Relaxed structures from a DFT study of the aqueous cleavage of the Si-O bond of Si(OSiH3)(OH)F-OSiH3 (a cluster model of SiO2) by water; 3 further explicit waters

They can include metastable forms and fragments. Learned potentials proposed many of the starting structures.

The reactants' complex (1 F, 15 H, 7 O and 3 Si atoms, singlet), relaxed in B3LYP-D4 in a continuum of water:
26
pbc="F F F"
O 1.033 -1.685 0.079
Si -0.579 -1.77 0.082
F -1.015 -3.299 -0.175
O -1.162 -1.384 1.527
Si -1.501 -0.414 2.816
O -1.23 -0.902 -1.107
Si -2.239 0.274 -1.674
O 2.114 0.288 1.718
O 2.172 -0.916 -2.119
O 1.401 1.67 -2.138
O 0.604 2.174 0.425
H 1.512 -1.426 -0.778
H -0.405 -0.523 3.805
H -2.775 -0.873 3.413
H -1.629 0.989 2.356
H -1.578 0.934 -2.822
H -3.511 -0.348 -2.11
H -2.498 1.26 -0.599
H 1.096 1.514 0.972
H 1.968 0.104 2.659
H 3.141 -0.93 -2.081
H 1.921 0.047 -2.167
H 1.79 -0.51 1.243
H 0.656 1.813 -2.742
H 1.046 1.867 -1.234
H -0.331 2.048 0.649

The products' complex (1 F, 15 H, 7 O and 3 Si atoms, singlet), relaxed in B3LYP-D4 in a continuum of water:
26
pbc="F F F"
O 1.389 1.068 1.005
Si 0.019 0.913 1.86
F 0.183 1.698 3.255
O -1.186 1.61 1.053
Si -1.851 2.679 -0.011
O -0.836 -1.929 0.011
Si -2.125 -1.415 -0.903
O 1.567 -1.842 -1.124
O 3.105 -0.93 0.979
O -0.322 -0.61 2.288
O 1.338 0.766 -1.802
H 2.082 0.342 1.078
H -1.034 2.727 -1.246
H -1.899 4.021 0.614
H -3.22 2.215 -0.326
H -2.537 -2.461 -1.872
H -1.779 -0.179 -1.649
H -3.225 -1.143 0.049
H 1.816 -2.454 -1.833
H 2.656 -1.429 0.256
H 3.056 -1.505 1.758
H 0.057 -1.989 -0.435
H 1.305 1.029 -0.856
H -0.526 -1.219 1.53
H 0.455 0.974 -2.146
H 1.513 -0.937 -1.532

An intermediate (1 F, 15 H, 7 O and 3 Si atoms, singlet), relaxed in B3LYP-D4 in a continuum of water:
26
pbc="F F F"
O 0.724 0.589 1.182
Si 0.529 0.142 -0.419
F 1.762 1.224 -0.933
O 1.342 -1.178 -0.989
Si 2.769 -1.434 -1.772
O -0.624 0.891 -1.333
Si -0.684 2.214 -2.313
O -2.996 0.09 1.016
O -0.061 -2.881 1.859
O -1.404 1.471 2.719
O -0.809 -1.034 0.128
H 1.444 1.224 1.318
H 3.92 -0.982 -0.953
H 2.792 -0.737 -3.081
H 2.88 -2.895 -1.997
H -2.084 2.34 -2.785
H 0.211 2.051 -3.485
H -0.308 3.444 -1.575
H -2.563 0.649 1.712
H -1.441 2.436 2.636
H 0.353 -2.461 2.63
H 0.629 -3.459 1.495
H -3.57 -0.526 1.496
H -1.677 -0.632 0.455
H -0.527 -1.742 0.781
H -0.608 1.198 2.205

An intermediate (1 F, 15 H, 7 O and 3 Si atoms, singlet), relaxed in B3LYP-D4 in a continuum of water:
26
pbc="F F F"
O -1.569 0.772 -0.334
Si -0.052 0.978 0.336
F -0.263 2.67 0.47
O 0.162 0.792 1.969
Si 0.222 1.751 3.309
O 0.179 -0.856 0.23
Si 0.51 -1.849 1.554
O 1.28 1.151 -0.658
O 0.042 -1.935 -1.963
O 1.899 -0.262 -2.952
O -2.394 -0.871 -2.386
H -2.054 1.603 -0.447
H -1.066 2.458 3.509
H 1.319 2.742 3.199
H 0.477 0.857 4.461
H -0.606 -1.847 2.52
H 0.632 -3.198 0.95
H 1.789 -1.483 2.193
H 0.119 -1.349 -0.76
H 1.503 2.077 -0.839
H -0.861 -1.659 -2.272
H 0.693 -1.408 -2.498
H 1.64 0.279 -3.713
H 1.722 0.302 -2.162
H -2.191 -0.287 -1.617
H -3.133 -1.428 -2.098

An intermediate (1 F, 15 H, 7 O and 3 Si atoms, singlet), relaxed in B3LYP-D4 in a continuum of water:
26
pbc="F F F"
O 0.726 1.308 -0.919
Si 0.739 0.334 0.456
F 2.429 0.705 0.691
O 0.375 0.991 1.946
Si 1.208 1.725 3.158
O -0.97 -0.048 0.21
Si -2.199 0.227 1.282
O 0.136 -3.044 -1.503
O -0.43 0.713 -3.307
O 1.128 -1.302 0.333
O -1.543 -1.172 -1.986
H 1.586 1.72 -1.089
H 1.869 2.968 2.688
H 0.22 2.075 4.208
H 2.228 0.82 3.743
H -2.019 -0.506 2.557
H -3.422 -0.295 0.617
H -2.405 1.669 1.557
H 0.813 -3.202 -2.179
H 0.571 -2.474 -0.817
H 0.045 1.002 -2.484
H 0.265 0.45 -3.931
H -1.138 -0.506 -2.654
H 2.077 -1.466 0.439
H -0.919 -1.984 -1.947
H -1.37 -0.71 -1.071
